Relaxed structures: Cu(111) on Li2O(111) (antifluorite structure)

The metal film is strained to fit the substrate, and the learned potential PET-MAD placed it. DFT then relaxed the substrate's upper half and the film's two nearest planes, with the rest of the film rigid.

The substrate's slab alone (32 Li and 16 O atoms), relaxed in r2SCAN+rVV10:
48
Lattice="6.4515 0 0 3.2258 5.5872 0 0 0 28.997" pbc="T T F"
Li 3.221 1.859 5.5
Li 6.447 1.859 5.5
Li 4.834 4.652 5.5
Li 8.059 4.652 5.5
O 1.609 0.928 6.133
O 4.835 0.928 6.133
O 3.222 3.721 6.133
O 6.448 3.721 6.133
Li 4.834 2.791 6.797
Li 8.06 2.791 6.797
Li 6.447 5.585 6.797
Li 9.673 5.585 6.797
Li 1.613 0.929 8.118
Li 4.839 0.929 8.118
Li 3.226 3.723 8.118
Li 6.451 3.723 8.118
O 0.002 0 8.782
O 3.228 0 8.782
O 1.615 2.794 8.782
O 4.841 2.794 8.782
Li 3.226 1.862 9.442
Li 6.452 1.862 9.442
Li 4.839 4.656 9.442
Li 8.064 4.656 9.442
Li 0 0 10.759
Li 3.226 0 10.759
Li 1.613 2.794 10.759
Li 4.839 2.794 10.759
O 3.228 1.863 11.419
O 6.454 1.863 11.419
O 4.841 4.656 11.419
O 8.067 4.656 11.419
Li 1.614 0.933 12.083
Li 4.839 0.933 12.083
Li 3.227 3.727 12.083
Li 6.452 3.727 12.083
Li 3.224 1.864 13.407
Li 6.449 1.864 13.407
Li 4.836 4.658 13.407
Li 8.062 4.658 13.407
O 1.613 0.936 14.068
O 4.838 0.936 14.068
O 3.226 3.729 14.068
O 6.451 3.729 14.068
Li 3.226 0.003 14.705
Li 6.451 0.003 14.705
Li 4.838 2.797 14.705
Li 8.064 2.797 14.705

The strained film alone (28 Cu atoms), relaxed in r2SCAN+rVV10:
28
Lattice="6.4515 0 0 3.2258 5.5872 0 0 0 28.997" pbc="T T F"
Cu 3.169 0.095 16.933
Cu 5.473 0.893 16.933
Cu 1.326 1.692 16.933
Cu 3.63 2.49 16.933
Cu 5.934 3.288 16.933
Cu 8.238 4.086 16.933
Cu 4.091 4.884 16.933
Cu 1.786 0.363 19.023
Cu 4.09 1.161 19.023
Cu 6.395 1.959 19.023
Cu 2.247 2.757 19.023
Cu 4.551 3.555 19.023
Cu 6.855 4.354 19.023
Cu 9.159 5.152 19.023
Cu 0.403 0.631 21.114
Cu 2.707 1.429 21.114
Cu 5.011 2.227 21.114
Cu 7.315 3.025 21.114
Cu 3.168 3.823 21.114
Cu 5.472 4.622 21.114
Cu 7.776 5.42 21.114
Cu 3.168 0.099 23.17
Cu 5.472 0.897 23.17
Cu 1.325 1.695 23.17
Cu 3.629 2.493 23.17
Cu 5.933 3.291 23.17
Cu 8.237 4.089 23.17
Cu 4.09 4.888 23.17
